Relaxed point defects in CsScZnTe3 (Cmcm)

Each is one defect in a periodic cell, named by the atoms that it adds and removes. Nearby atoms may have rearranged, and its site needn't be the most stable one. Unless it was free, the lattice is the bulk crystal's, which may come from another functional.

One Te vacancy (Cs8Sc8Te23Zn8, charge +2), relaxed in r2SCAN+rVV10:
47
Lattice="6.3853 -8.3772 0 4.2569 0 -11.2487 10.6422 8.3772 0" pbc="T T T"
Sc 17.106 -0.036 -11.221
Te 6.453 -1.954 -10.715
Te 14.862 -1.986 -10.721
Te 12.802 6.359 -10.708
Te 12.878 0.947 -8.519
Te 8.42 0.993 -8.49
Cs 10.664 4.128 -8.494
Cs 14.925 4.145 -8.464
Te 10.634 -7.409 -8.435
Cs 8.491 -4.245 -8.425
Cs 12.739 -4.187 -8.414
Zn 6.339 -0.702 -8.417
Zn 14.959 -0.745 -8.412
Zn 19.162 -0.674 -8.447
Te 17.033 0.95 -8.445
Zn 10.647 0.053 -7.629
Te 14.952 -2.069 -6.172
Te 6.345 -2.015 -6.163
Te 10.621 -2.029 -6.159
Te 12.776 6.377 -6.197
Sc 4.226 -0.014 -5.634
Sc 17.055 -0.037 -5.623
Sc 8.393 -0.082 -5.532
Sc 12.896 -0.128 -5.535
Te 10.652 1.858 -5.186
Te 8.521 -6.41 -5.09
Te 14.898 1.919 -5.117
Te 6.379 1.959 -5.076
Cs 6.321 -4.141 -2.979
Cs 12.807 4.249 -2.968
Zn 10.683 0.574 -2.894
Cs 10.68 -4.188 -2.794
Te 12.809 -1.032 -2.789
Zn 2.068 0.68 -2.831
Zn 6.363 0.654 -2.825
Zn 14.917 0.654 -2.825
Cs 8.523 4.167 -2.836
Te 10.638 7.379 -2.805
Te 8.497 -1.016 -2.734
Te 4.22 -0.945 -2.745
Te 10.814 2.068 -0.689
Te 8.336 -6.238 -0.607
Te 14.888 1.985 -0.567
Te 6.392 1.787 -0.475
Sc 8.835 0.225 -0.094
Sc 3.933 0.266 -0.088
Sc 16.969 -0.015 -0.002

One Zn vacancy (Cs8Sc8Te24Zn7, charge -2), relaxed in r2SCAN+rVV10:
47
Lattice="6.3853 -8.3772 0 4.2569 0 -11.2487 10.6422 8.3772 0" pbc="T T T"
Sc 12.682 -0.061 -11.171
Sc 4.282 0.011 -11.24
Sc 8.605 -0.057 -11.126
Te 6.368 -1.99 -10.68
Te 10.649 -2.006 -10.733
Te 14.928 -1.992 -10.683
Te 12.783 6.394 -10.694
Te 10.619 -7.382 -8.432
Cs 12.745 -4.182 -8.443
Cs 8.569 -4.119 -8.438
Zn 19.162 -0.657 -8.435
Zn 6.404 -0.6 -8.432
Zn 14.893 -0.601 -8.443
Te 12.766 0.937 -8.446
Te 8.517 0.952 -8.425
Te 17.065 0.999 -8.441
Cs 10.636 4.091 -8.45
Cs 14.893 4.105 -8.439
Te 6.363 -1.992 -6.196
Te 14.927 -1.988 -6.198
Te 12.765 6.391 -6.177
Te 10.654 -2.005 -6.134
Sc 8.605 -0.066 -5.714
Sc 12.692 -0.059 -5.746
Sc 4.274 0.003 -5.6
Sc 17.013 0.008 -5.634
Te 8.503 -6.39 -5.078
Te 6.402 1.96 -5.087
Te 10.662 1.99 -5.082
Te 14.894 1.969 -5.068
Cs 6.403 -4.121 -2.776
Cs 10.633 -4.123 -2.847
Te 4.24 -0.965 -2.815
Te 12.784 -0.963 -2.815
Te 8.506 -0.94 -2.819
Zn 2.126 0.664 -2.814
Zn 6.375 0.672 -2.806
Zn 10.635 0.658 -2.827
Zn 14.893 0.673 -2.804
Cs 8.502 4.208 -2.827
Cs 12.78 4.214 -2.79
Te 10.635 7.397 -2.814
Te 8.531 -6.412 -0.554
Te 6.359 2 -0.552
Te 10.627 1.971 -0.554
Te 14.903 1.987 -0.534
Sc 12.753 -0.002 -0.024

One Sc vacancy (Cs8Sc7Te24Zn8, charge -3), relaxed in r2SCAN+rVV10:
47
Lattice="6.3853 -8.3772 0 4.2569 0 -11.2487 10.6422 8.3772 0" pbc="T T T"
Sc 17.136 0.001 -11.227
Te 6.546 -2.086 -10.694
Te 10.677 -1.956 -10.693
Te 14.875 -1.966 -10.709
Te 12.637 6.296 -10.703
Zn 19.217 -0.67 -8.555
Cs 12.745 -4.276 -8.513
Zn 6.325 -0.699 -8.538
Zn 14.909 -0.654 -8.453
Cs 14.926 4.207 -8.545
Te 10.656 -7.435 -8.416
Cs 8.571 -4.301 -8.427
Zn 10.654 -0.641 -8.445
Te 8.512 0.962 -8.412
Te 12.782 1.007 -8.421
Te 17.025 0.966 -8.417
Cs 10.593 4.139 -8.426
Te 6.397 -1.983 -6.18
Te 10.655 -1.978 -6.186
Te 14.862 -1.996 -6.199
Te 12.774 6.392 -6.223
Sc 4.238 0.04 -5.692
Sc 8.492 -0.018 -5.646
Sc 12.794 0.02 -5.602
Sc 17.047 -0.039 -5.556
Te 10.629 1.98 -5.062
Te 14.887 1.983 -5.066
Te 8.513 -6.391 -5.024
Te 6.422 1.996 -5.049
Cs 10.688 -4.141 -2.821
Te 4.259 -0.966 -2.832
Te 8.502 -1.007 -2.826
Te 12.774 -0.96 -2.836
Zn 10.631 0.641 -2.803
Zn 6.375 0.654 -2.795
Cs 12.711 4.304 -2.822
Te 10.63 7.432 -2.832
Cs 6.36 -4.205 -2.7
Zn 2.066 0.671 -2.693
Zn 14.962 0.697 -2.708
Cs 8.539 4.275 -2.735
Te 10.61 1.953 -0.554
Te 8.646 -6.293 -0.547
Te 6.409 1.965 -0.537
Te 14.742 2.08 -0.548
Sc 4.147 -0.003 -0.021
Sc 8.514 0 0

One interstitial Te atom (Cs8Sc8Te25Zn8, charge -2), loosely relaxed in r2SCAN+rVV10:
49
Lattice="6.3853 -8.3772 0 4.2569 0 -11.2487 10.6422 8.3772 0" pbc="T T T"
Sc 12.709 -0.154 -11.233
Sc 4.305 -0.003 -11.218
Sc 8.485 0.106 -11.211
Sc 17.071 0.572 -11.209
Te 10.526 -2.042 -10.679
Te 14.985 -1.916 -10.715
Te 17.105 3.411 -10.727
Te 12.75 6.523 -10.705
Te 6.438 -1.722 -10.599
Cs 12.774 -4.189 -8.544
Cs 10.71 4.202 -8.503
Te 10.568 -7.275 -8.382
Zn 14.906 -0.755 -8.393
Zn 10.622 -0.681 -8.446
Zn 19.175 -0.665 -8.414
Zn 6.359 -0.42 -8.389
Te 12.776 0.894 -8.423
Te 8.575 1.076 -8.38
Cs 14.709 4.137 -8.298
Te 17.003 0.883 -8.248
Cs 8.558 -4.189 -8.061
Te 10.655 -1.978 -6.152
Te 6.329 -1.896 -6.204
Te 14.867 -2.112 -6.137
Te 12.83 6.386 -6.142
Sc 12.79 -0.059 -5.564
Sc 17.032 -0.143 -5.573
Sc 4.235 0.049 -5.593
Sc 8.506 -0.011 -5.609
Te 10.633 1.945 -5.123
Te 14.933 1.861 -5.12
Te 8.481 -6.437 -4.989
Te 6.392 1.991 -5.031
Cs 6.36 -4.103 -2.96
Cs 12.823 4.075 -2.968
Te 8.439 -1.094 -2.873
Zn 15.059 0.418 -2.939
Zn 10.541 0.545 -2.919
Cs 10.675 -4.142 -2.765
Te 4.238 -0.971 -2.778
Te 12.76 -0.938 -2.763
Zn 6.38 0.641 -2.772
Cs 8.466 4.282 -2.817
Te 10.792 7.198 -2.804
Zn 2.109 0.645 -2.727
Te 15.313 1.918 -0.892
Te 10.228 1.876 -0.75
Te 8.535 -6.286 -0.56
Te 6.387 1.986 -0.535

One interstitial Cs atom (Cs9Sc8Te24Zn8, charge +1), relaxed in r2SCAN+rVV10:
49
Lattice="6.3853 -8.3772 0 4.2569 0 -11.2487 10.6422 8.3772 0" pbc="T T T"
Sc 10.717 -8.253 -11.235
Te 6.645 -1.644 -10.817
Te 14.934 -2.093 -10.723
Te 10.642 -1.957 -10.749
Te 12.89 6.408 -10.612
Cs 15.588 3.965 -10.178
Cs 12.792 -4.215 -8.468
Zn 14.939 -0.723 -8.489
Zn 10.685 -0.629 -8.491
Zn 6.426 -0.538 -8.473
Te 12.865 0.956 -8.524
Te 8.596 1.061 -8.472
Cs 10.698 4.157 -8.491
Te 10.656 -7.316 -8.429
Cs 8.54 -4.177 -8.425
Zn 19.188 -0.588 -8.385
Te 16.99 0.994 -8.426
Cs 14.455 3.985 -7.043
Te 10.647 -2.01 -6.253
Te 6.358 -1.912 -6.26
Te 14.968 -2.022 -6.223
Te 12.672 6.623 -6.038
Sc 12.811 -0.147 -5.679
Sc 8.539 0.006 -5.71
Sc 4.272 0.142 -5.618
Sc 16.967 0.082 -5.565
Te 10.76 1.901 -5.217
Te 8.461 -6.297 -5.078
Te 6.461 2.028 -5.131
Te 14.837 1.747 -4.67
Zn 10.709 0.255 -3.198
Cs 8.682 4.167 -3.002
Cs 10.662 -4.195 -2.857
Te 8.455 -1.115 -2.948
Zn 6.476 0.702 -2.874
Te 12.848 -1.261 -2.832
Te 4.295 -0.862 -2.847
Zn 2.141 0.76 -2.811
Cs 12.814 4.242 -2.811
Cs 6.316 -4.155 -2.737
Te 10.738 7.379 -2.735
Zn 14.886 0.386 -2.496
Te 10.665 1.582 -1.011
Te 8.549 -6.255 -0.568
Te 6.601 2.072 -0.63
Te 14.824 1.97 -0.439
Sc 8.539 -0.131 -0.082
Sc 4.441 0.251 -0.08
Sc 12.787 -0.153 -0.011

One interstitial Zn atom (Cs8Sc8Te24Zn9, charge +2), relaxed in r2SCAN+rVV10:
49
Lattice="6.3853 -8.3772 0 4.2569 0 -11.2487 10.6422 8.3772 0" pbc="T T T"
Sc 12.7 -0.048 -11.192
Sc 14.931 8.165 -11.17
Zn 17.029 3.156 -10.828
Te 6.414 -2.403 -10.65
Te 14.908 -1.921 -10.689
Te 12.708 6.376 -10.688
Te 10.707 -2.077 -10.649
Te 17.022 1.202 -8.552
Zn 14.898 -0.514 -8.475
Zn 19.112 -0.539 -8.493
Te 4.355 0.848 -8.462
Te 8.471 0.809 -8.472
Te 12.727 1.041 -8.473
Cs 10.526 4.142 -8.456
Cs 12.853 -4.262 -8.38
Zn 6.417 -0.914 -8.391
Zn 10.676 -0.709 -8.392
Cs 14.679 4.245 -8.183
Cs 8.76 -4.241 -8.118
Te 14.93 -1.823 -6.226
Te 12.643 6.553 -6.22
Te 6.392 -2.05 -6.067
Te 10.721 -1.935 -6.088
Sc 12.781 0.102 -5.668
Sc 4.27 -0.028 -5.586
Sc 8.512 -0.01 -5.614
Sc 17.004 0.143 -5.544
Te 10.605 2.047 -5.166
Te 6.366 1.969 -5.097
Te 14.903 2.109 -5.068
Te 8.565 -6.39 -5.007
Cs 12.703 4.361 -3.096
Zn 10.686 0.754 -2.922
Zn 14.823 0.764 -2.857
Cs 8.439 4.275 -2.905
Te 4.291 -1.043 -2.809
Te 8.574 -0.89 -2.776
Te 12.762 -0.896 -2.837
Zn 2.154 0.591 -2.801
Zn 6.385 0.668 -2.839
Te 10.549 7.467 -2.789
Cs 6.51 -4.134 -2.738
Cs 10.635 -4.149 -2.722
Te 10.59 2.127 -0.625
Te 14.971 2.079 -0.557
Te 8.512 -6.627 -0.47
Te 6.356 1.935 -0.541
Sc 4.361 -0.112 -0.017
Sc 12.759 -0.044 -0.043

One interstitial Sc atom (Cs8Sc9Te24Zn8, charge +3), loosely relaxed in r2SCAN+rVV10:
49
Lattice="6.3853 -8.3772 0 4.2569 0 -11.2487 10.6422 8.3772 0" pbc="T T T"
Sc 12.634 -0.079 -11.22
Sc 14.99 8.209 -11.175
Te 14.867 -1.933 -10.684
Te 12.77 6.367 -10.676
Te 6.414 -2.298 -10.628
Te 10.646 -2.072 -10.642
Sc 17.035 3.153 -10.63
Te 17.021 1.179 -8.557
Te 10.729 -7.477 -8.463
Zn 14.847 -0.556 -8.458
Zn 19.167 -0.559 -8.483
Te 8.487 0.86 -8.465
Te 12.732 1.049 -8.501
Cs 10.526 4.159 -8.458
Cs 12.842 -4.239 -8.373
Zn 6.42 -0.811 -8.357
Zn 10.669 -0.694 -8.393
Cs 14.63 4.269 -8.098
Cs 8.794 -4.192 -8.016
Te 14.94 -1.825 -6.206
Te 12.651 6.568 -6.219
Te 6.376 -2.019 -6.075
Te 10.732 -1.907 -6.082
Sc 12.787 0.115 -5.708
Sc 4.27 0.005 -5.567
Sc 8.501 0.005 -5.617
Sc 17.018 0.12 -5.492
Te 10.607 2.045 -5.164
Te 6.371 1.983 -5.088
Te 14.926 2.081 -5.055
Te 8.548 -6.383 -5.002
Cs 12.73 4.346 -3.162
Zn 10.648 0.679 -2.974
Te 12.757 -0.93 -2.852
Zn 14.864 0.65 -2.907
Cs 8.456 4.268 -2.899
Te 4.274 -1.011 -2.79
Te 8.544 -0.922 -2.785
Zn 2.154 0.628 -2.786
Zn 6.379 0.679 -2.833
Te 10.599 7.423 -2.769
Cs 6.478 -4.127 -2.745
Cs 10.635 -4.142 -2.742
Te 14.951 1.995 -0.589
Te 10.619 2.054 -0.648
Te 8.501 -6.548 -0.477
Te 6.371 1.965 -0.544
Sc 12.771 -0.195 -0.068
Sc 4.352 -0.039 -0.016

Te in place of one Zn atom (Cs8Sc8Te25Zn7, charge +2), relaxed in r2SCAN+rVV10:
48
Lattice="6.3853 -8.3772 0 4.2569 0 -11.2487 10.6422 8.3772 0" pbc="T T T"
Te 14.972 -2.058 -10.754
Te 6.365 -2.01 -10.745
Te 10.618 -1.886 -10.669
Te 12.779 6.348 -10.712
Te 10.641 -0.173 -8.459
Te 13.324 0.959 -8.468
Te 17.089 0.954 -8.456
Cs 14.948 4.201 -8.463
Te 10.583 -7.404 -8.421
Cs 8.47 -4.258 -8.45
Cs 12.707 -4.091 -8.43
Zn 6.133 -0.853 -8.431
Zn 15.208 -0.917 -8.434
Zn 19.163 -0.697 -8.447
Te 7.986 1.035 -8.394
Cs 10.697 4.015 -8.433
Te 10.605 -1.871 -6.236
Te 12.774 6.358 -6.178
Te 14.96 -2.061 -6.127
Te 6.349 -2.008 -6.112
Sc 4.193 -0.023 -5.63
Sc 12.968 0.032 -5.567
Sc 17.087 -0.039 -5.611
Sc 8.309 0.095 -5.55
Te 10.651 1.931 -5.206
Te 8.523 -6.402 -5.065
Te 14.977 1.984 -5.091
Te 6.288 2.02 -4.955
Cs 6.36 -4.148 -2.86
Te 12.792 -1.021 -2.87
Zn 10.685 0.64 -2.917
Cs 12.779 4.222 -2.913
Te 4.222 -0.973 -2.764
Te 8.521 -0.999 -2.819
Zn 14.926 0.642 -2.835
Zn 2.078 0.677 -2.796
Cs 8.541 4.188 -2.786
Te 10.645 7.368 -2.813
Cs 10.644 -4.192 -2.692
Zn 6.36 0.645 -2.704
Te 10.737 1.976 -0.65
Te 8.396 -6.333 -0.551
Te 14.886 1.97 -0.578
Te 6.402 1.935 -0.41
Sc 8.734 0.038 -0.074
Sc 4.046 0.095 -0.071
Sc 12.842 -0.039 -0.006
Sc 16.967 -0.028 -0.012

Zn in place of one Cs atom (Cs7Sc8Te24Zn9, charge +1), loosely relaxed in r2SCAN+rVV10:
48
Lattice="6.3853 -8.3772 0 4.2569 0 -11.2487 10.6422 8.3772 0" pbc="T T T"
Sc 17.09 0.09 -11.195
Sc 21.201 0.076 -11.245
Te 6.32 -1.974 -10.727
Te 15.024 -1.994 -10.69
Te 12.757 6.472 -10.686
Te 10.649 -1.757 -10.635
Zn 10.631 0.995 -9.796
Zn 6.312 -0.676 -8.473
Te 10.661 -7.313 -8.438
Cs 8.505 -4.177 -8.448
Cs 12.967 -4.179 -8.394
Zn 15.064 -0.733 -8.438
Zn 19.129 -0.584 -8.433
Te 12.815 0.975 -8.368
Te 17.007 1.09 -8.424
Cs 14.668 4.212 -8.41
Te 8.481 1.012 -8.345
Zn 10.705 -0.892 -8.142
Te 6.361 -1.951 -6.196
Te 14.922 -1.919 -6.155
Te 12.723 6.477 -6.186
Te 10.66 -2.1 -5.978
Sc 4.212 0.041 -5.676
Sc 17.025 0.08 -5.616
Sc 8.52 -0.032 -5.52
Sc 12.785 -0.004 -5.485
Te 8.53 -6.312 -5.073
Te 10.628 1.948 -5.099
Te 14.863 2.038 -5.08
Te 6.408 1.954 -5.027
Cs 6.347 -4.111 -2.867
Cs 8.594 4.33 -2.923
Cs 12.728 4.28 -2.896
Cs 10.618 -4.136 -2.795
Te 4.209 -0.965 -2.814
Zn 6.375 0.577 -2.813
Zn 10.655 0.692 -2.819
Zn 14.888 0.749 -2.809
Zn 2.112 0.757 -2.822
Te 10.636 7.502 -2.804
Te 8.518 -1.007 -2.741
Te 12.794 -0.941 -2.746
Te 6.413 2.183 -0.725
Te 10.662 2.058 -0.564
Te 14.887 2.105 -0.559
Te 8.478 -6.303 -0.534
Sc 4.009 0.011 -0.12
Sc 8.805 -0.018 -0.031

Sc in place of one Cs atom (Cs7Sc9Te24Zn8, charge +2), loosely relaxed in r2SCAN+rVV10:
48
Lattice="6.3853 -8.3772 0 4.2569 0 -11.2487 10.6422 8.3772 0" pbc="T T T"
Sc 8.521 -0.13 -11.229
Sc 4.356 -0.024 -11.224
Te 6.357 -2.094 -10.706
Te 10.694 -2.098 -10.704
Te 15.008 -2.009 -10.567
Te 12.663 6.346 -10.571
Zn 14.545 -0.441 -8.456
Te 12.532 1.1 -8.453
Te 10.832 -7.361 -8.431
Cs 8.536 -4.301 -8.446
Cs 12.957 -4.289 -8.438
Sc 17.003 -1.958 -8.44
Zn 6.49 -0.779 -8.444
Zn 10.611 -0.791 -8.445
Zn 19.484 -0.524 -8.432
Te 8.556 0.89 -8.439
Te 17.026 0.897 -8.442
Cs 14.818 4.063 -8.447
Te 14.985 -1.988 -6.322
Te 12.65 6.341 -6.307
Te 6.358 -2.096 -6.19
Te 10.693 -2.086 -6.178
Sc 12.654 0.016 -5.677
Sc 4.357 -0.054 -5.584
Sc 8.52 -0.125 -5.644
Sc 17.025 0.073 -5.454
Te 8.563 -6.464 -5.087
Te 6.425 1.883 -5.059
Te 10.593 1.926 -5.092
Te 14.861 1.938 -5.083
Te 12.774 -1.037 -2.861
Cs 6.41 -4.226 -2.832
Cs 10.652 -4.229 -2.807
Te 4.243 -1.095 -2.844
Te 8.531 -1.083 -2.788
Zn 6.389 0.546 -2.802
Zn 2.155 0.577 -2.824
Zn 10.608 0.606 -2.842
Zn 14.902 0.61 -2.821
Cs 8.49 4.15 -2.811
Cs 12.75 4.143 -2.804
Te 10.632 7.317 -2.792
Te 8.549 -6.477 -0.571
Te 6.325 1.9 -0.565
Te 10.6 1.92 -0.554
Te 14.945 1.929 -0.553
Sc 12.775 0.069 -0.193
Sc 8.399 -0.018 -0.038

Sc in place of one Zn atom (Cs8Sc9Te24Zn7, charge +1), loosely relaxed in r2SCAN+rVV10:
48
Lattice="6.3853 -8.3772 0 4.2569 0 -11.2487 10.6422 8.3772 0" pbc="T T T"
Sc 17.06 -0.02 -11.232
Te 6.387 -2 -10.728
Te 10.647 -1.971 -10.714
Te 14.925 -2.011 -10.716
Te 12.782 6.371 -10.705
Cs 14.943 4.185 -8.451
Te 10.62 -7.421 -8.438
Cs 8.488 -4.262 -8.444
Cs 12.744 -4.203 -8.436
Zn 6.298 -0.742 -8.442
Zn 15.006 -0.748 -8.433
Zn 19.152 -0.682 -8.441
Sc 10.644 -0.452 -8.429
Te 8.334 1.031 -8.434
Te 12.966 1.022 -8.441
Te 17.049 0.964 -8.437
Cs 10.653 4.127 -8.445
Te 6.371 -2.001 -6.156
Te 10.637 -1.974 -6.152
Te 14.913 -2.009 -6.156
Te 12.767 6.37 -6.177
Sc 4.226 -0.016 -5.644
Sc 8.423 0.021 -5.555
Sc 17.053 -0.018 -5.62
Sc 12.866 0.012 -5.536
Te 8.519 -6.398 -5.071
Te 10.644 1.949 -5.118
Te 6.357 1.988 -5.06
Te 14.931 1.991 -5.083
Cs 6.381 -4.152 -2.802
Cs 10.641 -4.164 -2.789
Te 4.247 -0.992 -2.822
Te 8.51 -0.989 -2.816
Te 12.785 -0.995 -2.811
Zn 2.119 0.661 -2.813
Zn 6.365 0.667 -2.798
Zn 10.661 0.654 -2.841
Zn 14.91 0.669 -2.82
Cs 8.525 4.208 -2.81
Cs 12.767 4.22 -2.845
Te 10.642 7.394 -2.815
Te 8.481 -6.383 -0.554
Te 10.678 1.982 -0.579
Te 14.891 1.976 -0.556
Te 6.39 1.962 -0.524
Sc 4.175 0.022 -0.093
Sc 8.608 0.02 -0.071
Sc 17.006 -0.018 -0.009
